Relaxed surfaces of VSO5 (Pnma)

Miller indices refer to the conventional cell with roughly a = 7.4 Å, b = 6.3 Å, c = 7.1 Å. A slab's termination, or an adsorbate's site, needn't be the most stable one. Unless it was free, the lattice is the bulk crystal's, which may come from another functional.

A (101) slab with OH added as an adsorbate (1 H, 41 O, 8 S and 8 V atoms, net moment 1 μB), relaxed in r2SCAN+U with the first 18 atoms held:
58
Lattice="6.2992 0 0 0 10.2273 0 0 0 25.3667" pbc="T T F"
O 4.676 0.351 5.657
V 4.715 9.776 7.002
O 0.405 9.551 7.053
O 1.561 6.427 7.236
O 2.739 9.507 7.151
O 1.592 1.387 7.494
O 4.738 7.857 7.618
S 1.558 10.148 7.717
O 3.533 3.108 8.159
O 5.921 3.119 8.152
O 4.718 5.19 8.364
V 1.575 2.991 8.671
S 4.725 3.767 8.74
S 1.572 6.318 8.656
O 4.752 0.455 8.794
V 4.724 7.054 9.048
O 1.588 4.873 9.101
O 1.491 9.852 9.165
O 0.396 6.948 9.335
O 2.749 6.965 9.318
O 1.557 2.223 10.07
O 4.729 3.575 10.201
O 4.713 8.72 10.226
S 4.717 10.19 10.198
O 3.536 0.515 10.877
O 5.869 0.508 10.934
V 1.553 0.247 11.015
O 4.717 6.087 11.017
O 1.576 9.086 11.825
V 4.726 4.725 11.877
O 0.404 4.426 12.017
O 2.747 4.426 12.038
O 1.571 6.49 12.495
O 1.568 1.394 12.662
S 1.57 5.036 12.684
O 4.723 2.733 12.809
O 3.547 8.204 13.44
O 5.892 8.23 13.42
V 1.568 8.111 13.711
O 4.696 0.056 13.772
O 4.746 5.311 13.801
S 1.567 1.171 14.118
O 1.558 4.676 14.123
S 4.719 8.813 14.131
V 4.714 1.926 14.189
O 1.575 9.971 14.469
O 0.368 1.811 14.706
O 2.759 1.825 14.706
O 1.555 7.247 15.077
S 4.724 4.952 15.23
O 4.712 3.487 15.42
O 4.733 8.627 15.546
O 5.893 5.536 15.902
O 3.542 5.552 15.868
V 1.572 5.294 16.072
O 1.582 3.851 16.658
H 1.57 7.197 17.362
O 1.578 6.245 17.547

A (101) slab (40 O, 8 S and 8 V atoms), relaxed in r2SCAN+U with the first 18 atoms held:
56
Lattice="6.2992 0 0 0 10.2273 0 0 0 25.3667" pbc="T T F"
O 4.676 0.351 5.657
V 4.715 9.776 7.002
O 0.405 9.551 7.053
O 1.561 6.427 7.236
O 2.739 9.507 7.151
O 1.592 1.387 7.494
O 4.738 7.857 7.618
S 1.558 10.148 7.717
O 3.533 3.108 8.159
O 5.921 3.119 8.152
O 4.718 5.19 8.364
V 1.575 2.991 8.671
S 4.725 3.767 8.74
S 1.572 6.318 8.656
O 4.752 0.455 8.794
V 4.724 7.054 9.048
O 1.588 4.873 9.101
O 1.491 9.852 9.165
O 0.398 6.949 9.335
O 2.747 6.968 9.317
O 1.558 2.216 10.068
O 4.731 3.575 10.2
O 4.721 8.723 10.229
S 4.719 10.191 10.198
O 3.534 0.511 10.879
O 5.871 0.514 10.934
V 1.553 0.241 11.03
O 4.714 6.12 10.971
V 4.702 4.76 11.839
O 2.72 4.486 11.938
O 1.565 9.11 11.9
O 0.384 4.492 11.991
O 1.572 6.506 12.641
O 1.585 1.426 12.67
S 1.568 5.038 12.672
O 4.708 2.784 12.802
O 3.547 8.279 13.534
O 5.897 8.262 13.552
O 4.641 5.377 13.704
O 4.735 0.128 13.772
V 1.574 8.176 13.82
S 1.576 1.235 14.13
O 1.601 4.547 14.077
V 4.724 2.011 14.2
S 4.721 8.909 14.214
O 1.567 10.04 14.507
O 0.382 1.894 14.708
O 2.77 1.883 14.72
S 4.707 5.081 15.151
O 1.587 7.374 15.252
O 4.738 3.615 15.376
O 4.709 8.798 15.635
O 5.889 5.72 15.719
O 3.556 5.681 15.815
V 1.566 5.458 15.868
O 1.529 4.665 17.218

A (101) slab with O added as an adsorbate (41 O, 8 S and 8 V atoms), relaxed in r2SCAN+U with the first 18 atoms held:
57
Lattice="6.2992 0 0 0 10.2273 0 0 0 25.3667" pbc="T T F"
O 4.676 0.351 5.657
V 4.715 9.776 7.002
O 0.405 9.551 7.053
O 1.561 6.427 7.236
O 2.739 9.507 7.151
O 1.592 1.387 7.494
O 4.738 7.857 7.618
S 1.558 10.148 7.717
O 3.533 3.108 8.159
O 5.921 3.119 8.152
O 4.718 5.19 8.364
V 1.575 2.991 8.671
S 4.725 3.767 8.74
S 1.572 6.318 8.656
O 4.752 0.455 8.794
V 4.724 7.054 9.048
O 1.588 4.873 9.101
O 1.491 9.852 9.165
O 0.399 6.953 9.333
O 2.75 6.963 9.319
O 1.554 2.214 10.067
O 4.73 3.578 10.2
O 4.703 8.721 10.226
S 4.707 10.19 10.197
O 3.524 0.516 10.872
O 5.859 0.508 10.936
V 1.54 0.252 11.013
O 4.754 6.102 11.015
O 1.563 9.095 11.843
V 4.758 4.738 11.879
O 0.428 4.398 11.963
O 2.771 4.48 11.967
O 1.521 6.483 12.517
S 1.581 5.02 12.643
O 1.52 1.406 12.658
O 4.671 2.739 12.791
O 5.838 8.244 13.388
O 3.493 8.187 13.474
V 1.507 8.131 13.696
O 4.621 0.058 13.753
O 4.867 5.297 13.811
S 1.495 1.179 14.113
O 1.601 4.619 14.067
S 4.676 8.821 14.128
V 4.64 1.937 14.175
O 1.481 9.977 14.455
O 0.299 1.832 14.696
O 2.684 1.816 14.721
O 1.475 7.297 15.117
S 4.737 4.942 15.247
O 4.542 3.473 15.392
O 4.736 8.647 15.542
O 3.614 5.646 15.844
V 1.609 5.521 15.887
O 5.916 5.339 15.998
O 1.727 4.808 17.707
O 1.642 6.1 17.78

A (101) slab with O added as an adsorbate (41 O, 8 S and 8 V atoms), relaxed in r2SCAN+U with the first 18 atoms held:
57
Lattice="6.2992 0 0 0 10.2273 0 0 0 25.3667" pbc="T T F"
O 4.676 0.351 5.657
V 4.715 9.776 7.002
O 0.405 9.551 7.053
O 1.561 6.427 7.236
O 2.739 9.507 7.151
O 1.592 1.387 7.494
O 4.738 7.857 7.618
S 1.558 10.148 7.717
O 3.533 3.108 8.159
O 5.921 3.119 8.152
O 4.718 5.19 8.364
V 1.575 2.991 8.671
S 4.725 3.767 8.74
S 1.572 6.318 8.656
O 4.752 0.455 8.794
V 4.724 7.054 9.048
O 1.588 4.873 9.101
O 1.491 9.852 9.165
O 0.397 6.949 9.334
O 2.749 6.967 9.317
O 1.557 2.215 10.067
O 4.73 3.576 10.201
O 4.717 8.722 10.227
S 4.717 10.191 10.198
O 3.534 0.513 10.877
O 5.869 0.512 10.934
V 1.553 0.247 11.017
O 4.717 6.105 11.004
O 1.569 9.091 11.846
V 4.721 4.74 11.861
O 0.397 4.445 11.97
O 2.745 4.443 11.972
O 1.572 6.494 12.493
O 1.574 1.394 12.668
S 1.571 5.027 12.657
O 4.72 2.746 12.824
O 3.544 8.214 13.449
O 5.892 8.219 13.446
O 4.713 0.066 13.749
V 1.568 8.103 13.704
O 4.722 5.336 13.786
S 1.57 1.164 14.123
O 1.569 4.646 14.076
S 4.717 8.832 14.14
V 4.718 1.941 14.202
O 1.571 9.959 14.464
O 0.373 1.806 14.715
O 2.764 1.809 14.719
O 1.564 7.209 15.079
S 4.719 4.993 15.218
O 4.719 3.528 15.419
O 4.72 8.668 15.556
O 3.546 5.591 15.872
O 5.888 5.594 15.877
V 1.569 5.462 16.084
O 1.567 3.806 16.547
O 1.571 5.969 17.593

A (101) slab with O2H added as an adsorbate (1 H, 42 O, 8 S and 8 V atoms, net moment 1 μB), relaxed in r2SCAN+U with the first 18 atoms held:
59
Lattice="6.2992 0 0 0 10.2273 0 0 0 25.3667" pbc="T T F"
O 4.676 0.351 5.657
V 4.715 9.776 7.002
O 0.405 9.551 7.053
O 1.561 6.427 7.236
O 2.739 9.507 7.151
O 1.592 1.387 7.494
O 4.738 7.857 7.618
S 1.558 10.148 7.717
O 3.533 3.108 8.159
O 5.921 3.119 8.152
O 4.718 5.19 8.364
V 1.575 2.991 8.671
S 4.725 3.767 8.74
S 1.572 6.318 8.656
O 4.752 0.455 8.794
V 4.724 7.054 9.048
O 1.588 4.873 9.101
O 1.491 9.852 9.165
O 0.397 6.948 9.335
O 2.749 6.965 9.318
O 1.557 2.22 10.069
O 4.729 3.575 10.201
O 4.712 8.721 10.227
S 4.716 10.19 10.198
O 3.535 0.516 10.877
O 5.869 0.508 10.935
V 1.553 0.244 11.018
O 4.717 6.096 11.011
O 1.575 9.085 11.833
V 4.726 4.732 11.869
O 0.403 4.427 11.98
O 2.748 4.429 12.005
O 1.567 6.482 12.499
O 1.565 1.39 12.671
S 1.569 5.024 12.658
O 4.718 2.743 12.808
O 5.885 8.24 13.435
O 3.542 8.202 13.464
V 1.562 8.105 13.721
O 4.679 0.066 13.764
O 4.751 5.322 13.793
S 1.564 1.167 14.127
O 1.553 4.63 14.088
S 4.712 8.828 14.141
V 4.708 1.939 14.189
O 1.577 9.967 14.48
O 0.361 1.803 14.715
O 2.753 1.826 14.717
O 1.54 7.22 15.072
S 4.724 4.976 15.227
O 4.714 3.506 15.416
O 4.732 8.665 15.561
O 3.545 5.573 15.864
O 5.883 5.563 15.908
V 1.569 5.279 15.997
O 1.566 3.892 16.733
O 1.617 6.234 17.67
O 1.724 7.581 17.651
H 1.783 7.791 18.6

A (101) slab with O2H added as an adsorbate (1 H, 42 O, 8 S and 8 V atoms, net moment 1 μB), relaxed in r2SCAN+U with the first 18 atoms held:
59
Lattice="6.2992 0 0 0 10.2273 0 0 0 25.3667" pbc="T T F"
O 4.676 0.351 5.657
V 4.715 9.776 7.002
O 0.405 9.551 7.053
O 1.561 6.427 7.236
O 2.739 9.507 7.151
O 1.592 1.387 7.494
O 4.738 7.857 7.618
S 1.558 10.148 7.717
O 3.533 3.108 8.159
O 5.921 3.119 8.152
O 4.718 5.19 8.364
V 1.575 2.991 8.671
S 4.725 3.767 8.74
S 1.572 6.318 8.656
O 4.752 0.455 8.794
V 4.724 7.054 9.048
O 1.588 4.873 9.101
O 1.491 9.852 9.165
O 0.395 6.947 9.336
O 2.747 6.967 9.316
O 1.557 2.218 10.069
O 4.73 3.572 10.2
O 4.695 8.722 10.226
S 4.719 10.191 10.199
O 3.548 0.534 10.881
O 5.879 0.49 10.939
V 1.566 0.254 11.016
O 4.691 6.097 11.009
O 1.634 9.089 11.823
V 4.697 4.729 11.863
O 2.724 4.4 11.963
O 0.377 4.454 11.956
O 1.603 6.473 12.495
S 1.561 5.011 12.638
O 1.556 1.399 12.669
O 4.721 2.723 12.828
O 5.92 8.28 13.345
O 3.582 8.177 13.533
V 1.59 8.111 13.695
O 4.655 5.323 13.783
O 4.68 0.04 13.919
S 1.564 1.178 14.127
O 1.542 4.598 14.055
V 4.71 1.948 14.225
S 4.782 8.786 14.161
O 1.586 9.974 14.468
O 0.365 1.811 14.723
O 2.749 1.841 14.715
O 1.485 7.255 15.062
S 4.651 4.997 15.225
O 4.684 3.529 15.421
O 4.923 8.502 15.563
O 3.487 5.586 15.885
O 5.821 5.608 15.868
V 1.496 5.26 15.968
H 6.241 7.499 16.741
O 1.485 3.958 16.845
O 1.344 6.598 17.627
O 0.425 7.53 17.616

A (101) slab with O2H added as an adsorbate (1 H, 42 O, 8 S and 8 V atoms, net moment 1 μB), relaxed in r2SCAN+U with the first 18 atoms held:
59
Lattice="6.2992 0 0 0 10.2273 0 0 0 25.3667" pbc="T T F"
O 4.676 0.351 5.657
V 4.715 9.776 7.002
O 0.405 9.551 7.053
O 1.561 6.427 7.236
O 2.739 9.507 7.151
O 1.592 1.387 7.494
O 4.738 7.857 7.618
S 1.558 10.148 7.717
O 3.533 3.108 8.159
O 5.921 3.119 8.152
O 4.718 5.19 8.364
V 1.575 2.991 8.671
S 4.725 3.767 8.74
S 1.572 6.318 8.656
O 4.752 0.455 8.794
V 4.724 7.054 9.048
O 1.588 4.873 9.101
O 1.491 9.852 9.165
O 0.395 6.948 9.336
O 2.747 6.967 9.316
O 1.556 2.218 10.069
O 4.727 3.573 10.2
O 4.685 8.722 10.226
S 4.716 10.191 10.198
O 3.547 0.541 10.878
O 5.879 0.484 10.938
V 1.566 0.252 11.016
O 4.694 6.096 11.007
O 1.648 9.091 11.827
O 0.394 4.454 11.944
V 4.713 4.732 11.865
O 2.739 4.406 12.002
O 1.602 6.477 12.502
O 1.534 1.398 12.667
S 1.561 5.015 12.651
O 4.725 2.726 12.821
O 5.911 8.296 13.324
O 3.577 8.152 13.576
V 1.579 8.111 13.695
O 4.738 5.325 13.779
O 4.641 0.046 13.867
S 1.545 1.175 14.125
O 1.512 4.612 14.07
V 4.691 1.947 14.215
S 4.782 8.802 14.154
O 1.574 9.972 14.467
O 0.343 1.801 14.725
O 2.73 1.842 14.708
O 1.438 7.267 15.07
S 4.662 4.994 15.218
O 4.636 3.526 15.411
O 4.967 8.562 15.558
O 3.493 5.629 15.824
O 5.828 5.554 15.913
V 1.508 5.266 15.993
H 0.195 7.64 16.667
O 1.612 3.941 16.827
O 1.328 6.471 17.616
O 0.563 7.542 17.588

A (101) slab with OH added as an adsorbate (1 H, 41 O, 8 S and 8 V atoms, net moment 1 μB), relaxed in r2SCAN+U with the first 18 atoms held:
58
Lattice="6.2992 0 0 0 10.2273 0 0 0 25.3667" pbc="T T F"
O 4.676 0.351 5.657
V 4.715 9.776 7.002
O 0.405 9.551 7.053
O 1.561 6.427 7.236
O 2.739 9.507 7.151
O 1.592 1.387 7.494
O 4.738 7.857 7.618
S 1.558 10.148 7.717
O 3.533 3.108 8.159
O 5.921 3.119 8.152
O 4.718 5.19 8.364
V 1.575 2.991 8.671
S 4.725 3.767 8.74
S 1.572 6.318 8.656
O 4.752 0.455 8.794
V 4.724 7.054 9.048
O 1.588 4.873 9.101
O 1.491 9.852 9.165
O 0.399 6.952 9.334
O 2.747 6.968 9.317
O 1.556 2.215 10.066
O 4.729 3.569 10.201
O 4.712 8.727 10.234
S 4.715 10.196 10.198
O 3.534 0.526 10.874
O 5.867 0.519 10.932
V 1.55 0.282 10.999
O 4.718 6.088 10.965
V 4.746 4.748 11.885
O 1.574 9.16 11.894
O 0.436 4.568 11.978
O 2.758 4.558 12.062
O 1.557 1.514 12.573
S 1.576 5.135 12.715
O 1.586 6.608 12.662
O 4.741 2.922 13.027
O 3.547 8.459 13.539
O 5.886 8.479 13.51
O 4.703 0.335 13.745
O 4.822 5.538 13.703
V 1.565 8.333 13.794
S 1.56 1.401 14.036
O 1.521 4.687 14.133
S 4.719 9.088 14.189
V 4.702 2.083 14.486
O 1.574 10.214 14.464
O 0.398 2.082 14.615
O 2.726 2.097 14.597
S 4.73 5.275 15.152
O 1.541 7.567 15.241
O 4.682 3.82 15.447
O 4.739 8.977 15.617
O 3.542 5.935 15.686
O 5.879 5.879 15.823
V 1.571 5.644 15.889
O 4.717 1.418 16.155
H 4.752 0.467 16.36
O 1.625 4.886 17.255

A (101) slab with OH added as an adsorbate (1 H, 41 O, 8 S and 8 V atoms, net moment 1 μB), relaxed in r2SCAN+U with the first 18 atoms held:
58
Lattice="6.2992 0 0 0 10.2273 0 0 0 25.3667" pbc="T T F"
O 4.676 0.351 5.657
V 4.715 9.776 7.002
O 0.405 9.551 7.053
O 1.561 6.427 7.236
O 2.739 9.507 7.151
O 1.592 1.387 7.494
O 4.738 7.857 7.618
S 1.558 10.148 7.717
O 3.533 3.108 8.159
O 5.921 3.119 8.152
O 4.718 5.19 8.364
V 1.575 2.991 8.671
S 4.725 3.767 8.74
S 1.572 6.318 8.656
O 4.752 0.455 8.794
V 4.724 7.054 9.048
O 1.588 4.873 9.101
O 1.491 9.852 9.165
O 0.399 6.951 9.334
O 2.747 6.968 9.317
O 1.557 2.217 10.07
O 4.729 3.568 10.199
O 4.714 8.728 10.235
S 4.716 10.196 10.198
O 3.532 0.524 10.873
O 5.87 0.52 10.93
V 1.552 0.265 11.018
O 4.719 6.102 10.961
V 4.732 4.751 11.854
O 1.571 9.131 11.891
O 0.416 4.497 11.954
O 2.748 4.499 11.992
O 1.569 6.523 12.633
O 1.565 1.455 12.656
S 1.571 5.052 12.676
O 4.723 2.85 12.89
O 3.541 8.271 13.519
O 5.885 8.292 13.501
O 4.693 0.156 13.653
O 4.774 5.452 13.69
V 1.562 8.202 13.782
S 1.562 1.266 14.114
O 1.548 4.582 14.088
S 4.712 8.96 14.121
V 4.707 2.035 14.293
O 1.567 10.066 14.486
O 0.379 1.915 14.711
O 2.739 1.925 14.713
S 4.724 5.169 15.142
O 1.55 7.441 15.234
O 4.694 3.718 15.4
O 4.725 8.895 15.567
O 3.546 5.824 15.711
O 5.885 5.787 15.783
V 1.571 5.524 15.861
H 4.729 0.18 16.217
O 4.723 1.183 16.301
O 1.601 4.747 17.219

A (101) slab with O added as an adsorbate (41 O, 8 S and 8 V atoms, net moment 2 μB), relaxed in r2SCAN+U with the first 18 atoms held:
57
Lattice="6.2992 0 0 0 10.2273 0 0 0 25.3667" pbc="T T F"
O 4.676 0.351 5.657
V 4.715 9.776 7.002
O 0.405 9.551 7.053
O 1.561 6.427 7.236
O 2.739 9.507 7.151
O 1.592 1.387 7.494
O 4.738 7.857 7.618
S 1.558 10.148 7.717
O 3.533 3.108 8.159
O 5.921 3.119 8.152
O 4.718 5.19 8.364
V 1.575 2.991 8.671
S 4.725 3.767 8.74
S 1.572 6.318 8.656
O 4.752 0.455 8.794
V 4.724 7.054 9.048
O 1.588 4.873 9.101
O 1.491 9.852 9.165
O 0.399 6.951 9.335
O 2.747 6.968 9.317
O 1.558 2.215 10.068
O 4.729 3.575 10.2
O 4.717 8.726 10.235
S 4.717 10.195 10.197
O 3.53 0.52 10.869
O 5.872 0.52 10.925
V 1.551 0.25 11.024
O 4.717 6.115 10.967
V 4.734 4.762 11.855
O 1.568 9.129 11.916
O 0.419 4.521 11.953
O 2.749 4.521 12.003
O 1.562 1.451 12.648
S 1.57 5.068 12.689
O 1.569 6.54 12.666
O 4.725 2.856 12.864
O 4.691 0.177 13.544
O 3.543 8.285 13.6
O 5.88 8.305 13.586
O 4.785 5.424 13.708
V 1.562 8.212 13.836
S 1.561 1.274 14.108
O 1.539 4.58 14.094
S 4.708 9.034 14.139
V 4.706 2.027 14.255
O 1.571 10.078 14.495
O 0.374 1.923 14.695
O 2.741 1.938 14.694
S 4.726 5.137 15.159
O 1.549 7.428 15.275
O 4.697 3.68 15.409
O 4.717 9.112 15.593
O 3.545 5.789 15.723
O 5.881 5.754 15.809
V 1.569 5.501 15.877
O 4.715 0.997 16.228
O 1.604 4.702 17.223

A (101) slab with O2H added as an adsorbate (1 H, 42 O, 8 S and 8 V atoms, net moment 1 μB), relaxed in r2SCAN+U with the first 18 atoms held:
59
Lattice="6.2992 0 0 0 10.2273 0 0 0 25.3667" pbc="T T F"
O 4.676 0.351 5.657
V 4.715 9.776 7.002
O 0.405 9.551 7.053
O 1.561 6.427 7.236
O 2.739 9.507 7.151
O 1.592 1.387 7.494
O 4.738 7.857 7.618
S 1.558 10.148 7.717
O 3.533 3.108 8.159
O 5.921 3.119 8.152
O 4.718 5.19 8.364
V 1.575 2.991 8.671
S 4.725 3.767 8.74
S 1.572 6.318 8.656
O 4.752 0.455 8.794
V 4.724 7.054 9.048
O 1.588 4.873 9.101
O 1.491 9.852 9.165
O 0.4 6.952 9.333
O 2.747 6.968 9.317
O 1.556 2.218 10.071
O 4.729 3.563 10.199
O 4.718 8.73 10.237
S 4.716 10.198 10.198
O 3.53 0.525 10.87
O 5.866 0.529 10.929
V 1.549 0.292 10.999
O 4.722 6.084 10.952
V 4.74 4.742 11.877
O 1.557 9.17 11.896
O 0.426 4.549 11.987
O 2.747 4.56 12.033
O 1.577 1.517 12.612
S 1.571 5.124 12.704
O 1.561 6.596 12.657
O 4.731 2.924 12.948
O 3.512 8.435 13.524
O 5.859 8.469 13.495
O 4.65 0.315 13.691
O 4.785 5.587 13.675
V 1.535 8.317 13.781
S 1.531 1.371 14.069
O 1.546 4.67 14.125
S 4.684 9.079 14.175
V 4.648 2.076 14.402
O 1.516 10.186 14.483
O 0.363 2.062 14.629
O 2.714 2.027 14.681
S 4.716 5.29 15.117
O 1.524 7.551 15.239
O 4.669 3.832 15.381
O 4.705 8.98 15.596
O 3.538 5.94 15.691
O 5.873 5.882 15.787
V 1.564 5.656 15.86
O 4.7 1.418 16.246
O 5.706 1.716 17.107
O 1.604 4.934 17.256
H 5.311 1.48 17.965

A (101) slab with O2H added as an adsorbate (1 H, 42 O, 8 S and 8 V atoms, net moment 1 μB), relaxed in r2SCAN+U with the first 18 atoms held:
59
Lattice="6.2992 0 0 0 10.2273 0 0 0 25.3667" pbc="T T F"
O 4.676 0.351 5.657
V 4.715 9.776 7.002
O 0.405 9.551 7.053
O 1.561 6.427 7.236
O 2.739 9.507 7.151
O 1.592 1.387 7.494
O 4.738 7.857 7.618
S 1.558 10.148 7.717
O 3.533 3.108 8.159
O 5.921 3.119 8.152
O 4.718 5.19 8.364
V 1.575 2.991 8.671
S 4.725 3.767 8.74
S 1.572 6.318 8.656
O 4.752 0.455 8.794
V 4.724 7.054 9.048
O 1.588 4.873 9.101
O 1.491 9.852 9.165
O 0.398 6.951 9.335
O 2.747 6.967 9.317
O 1.556 2.216 10.068
O 4.728 3.574 10.2
O 4.707 8.725 10.231
S 4.713 10.193 10.198
O 3.531 0.523 10.875
O 5.867 0.511 10.934
V 1.549 0.258 11.02
O 4.716 6.113 10.964
V 4.734 4.761 11.853
O 1.579 9.13 11.902
O 0.418 4.518 11.952
O 2.749 4.516 12.01
O 1.537 1.457 12.638
O 1.57 6.543 12.647
S 1.568 5.074 12.683
O 4.725 2.852 12.873
O 5.89 8.333 13.519
O 3.541 8.288 13.566
O 4.673 0.168 13.747
O 4.794 5.456 13.696
V 1.563 8.231 13.806
S 1.549 1.291 14.1
O 1.529 4.6 14.095
S 4.717 8.96 14.201
V 4.698 2.042 14.272
O 1.576 10.095 14.492
O 0.362 1.934 14.694
O 2.722 1.975 14.673
S 4.722 5.173 15.144
O 1.536 7.449 15.257
O 4.682 3.719 15.4
O 4.753 8.852 15.626
O 3.541 5.83 15.704
O 5.875 5.779 15.808
V 1.566 5.549 15.855
O 4.516 1.245 16.421
O 5.566 1.416 17.2
O 1.607 4.799 17.238
H 5.268 1.077 18.068

A (101) slab with O2H added as an adsorbate (1 H, 42 O, 8 S and 8 V atoms, net moment 1 μB), relaxed in r2SCAN+U with the first 18 atoms held:
59
Lattice="6.2992 0 0 0 10.2273 0 0 0 25.3667" pbc="T T F"
O 4.676 0.351 5.657
V 4.715 9.776 7.002
O 0.405 9.551 7.053
O 1.561 6.427 7.236
O 2.739 9.507 7.151
O 1.592 1.387 7.494
O 4.738 7.857 7.618
S 1.558 10.148 7.717
O 3.533 3.108 8.159
O 5.921 3.119 8.152
O 4.718 5.19 8.364
V 1.575 2.991 8.671
S 4.725 3.767 8.74
S 1.572 6.318 8.656
O 4.752 0.455 8.794
V 4.724 7.054 9.048
O 1.588 4.873 9.101
O 1.491 9.852 9.165
O 0.399 6.952 9.333
O 2.747 6.968 9.317
O 1.556 2.216 10.069
O 4.727 3.568 10.199
O 4.713 8.729 10.235
S 4.715 10.197 10.199
O 3.534 0.525 10.878
O 5.868 0.521 10.933
V 1.55 0.277 11.014
O 4.721 6.1 10.952
O 0.437 4.501 11.937
V 4.753 4.755 11.853
O 1.562 9.137 11.88
O 2.769 4.502 12.039
O 1.569 1.467 12.643
O 1.574 6.532 12.629
S 1.574 5.061 12.688
O 4.747 2.839 12.91
O 3.54 8.306 13.469
O 5.887 8.308 13.463
O 4.851 5.479 13.673
O 4.712 0.161 13.775
V 1.564 8.23 13.755
S 1.568 1.291 14.105
O 1.512 4.604 14.101
S 4.714 8.937 14.121
V 4.715 2.053 14.325
O 1.575 10.086 14.471
O 0.39 1.938 14.704
O 2.743 1.951 14.698
S 4.735 5.205 15.125
O 1.542 7.482 15.222
O 4.678 3.756 15.382
O 3.543 5.871 15.639
O 4.712 8.743 15.555
O 5.877 5.808 15.808
V 1.573 5.596 15.864
O 4.739 1.552 16.554
H 4.782 9.899 16.562
O 4.808 0.433 17.232
O 1.633 4.946 17.285

A (101) slab with O2H added as an adsorbate (1 H, 42 O, 8 S and 8 V atoms, net moment 1 μB), relaxed in r2SCAN+U with the first 18 atoms held:
59
Lattice="6.2992 0 0 0 10.2273 0 0 0 25.3667" pbc="T T F"
O 4.676 0.351 5.657
V 4.715 9.776 7.002
O 0.405 9.551 7.053
O 1.561 6.427 7.236
O 2.739 9.507 7.151
O 1.592 1.387 7.494
O 4.738 7.857 7.618
S 1.558 10.148 7.717
O 3.533 3.108 8.159
O 5.921 3.119 8.152
O 4.718 5.19 8.364
V 1.575 2.991 8.671
S 4.725 3.767 8.74
S 1.572 6.318 8.656
O 4.752 0.455 8.794
V 4.724 7.054 9.048
O 1.588 4.873 9.101
O 1.491 9.852 9.165
O 0.398 6.951 9.334
O 2.747 6.968 9.317
O 1.557 2.217 10.069
O 4.728 3.566 10.199
O 4.712 8.727 10.233
S 4.715 10.195 10.198
O 3.534 0.524 10.877
O 5.867 0.517 10.935
V 1.551 0.271 11.016
O 4.717 6.096 10.962
O 0.424 4.491 11.942
V 4.74 4.746 11.854
O 1.575 9.128 11.874
O 2.757 4.486 12.013
O 1.557 1.457 12.647
O 1.577 6.519 12.618
S 1.572 5.049 12.676
O 4.735 2.83 12.919
O 3.545 8.279 13.478
O 5.891 8.308 13.453
O 4.813 5.464 13.681
O 4.694 0.148 13.774
V 1.568 8.211 13.755
S 1.564 1.274 14.109
O 1.527 4.59 14.09
S 4.718 8.924 14.119
V 4.712 2.039 14.332
O 1.579 10.069 14.472
O 0.384 1.915 14.713
O 2.739 1.937 14.7
S 4.73 5.189 15.134
O 1.545 7.456 15.212
O 4.691 3.741 15.394
O 4.736 8.732 15.554
O 3.543 5.848 15.674
O 5.881 5.804 15.793
V 1.57 5.55 15.856
O 4.709 1.538 16.564
H 4.747 9.881 16.56
O 4.744 0.413 17.236
O 1.615 4.809 17.234
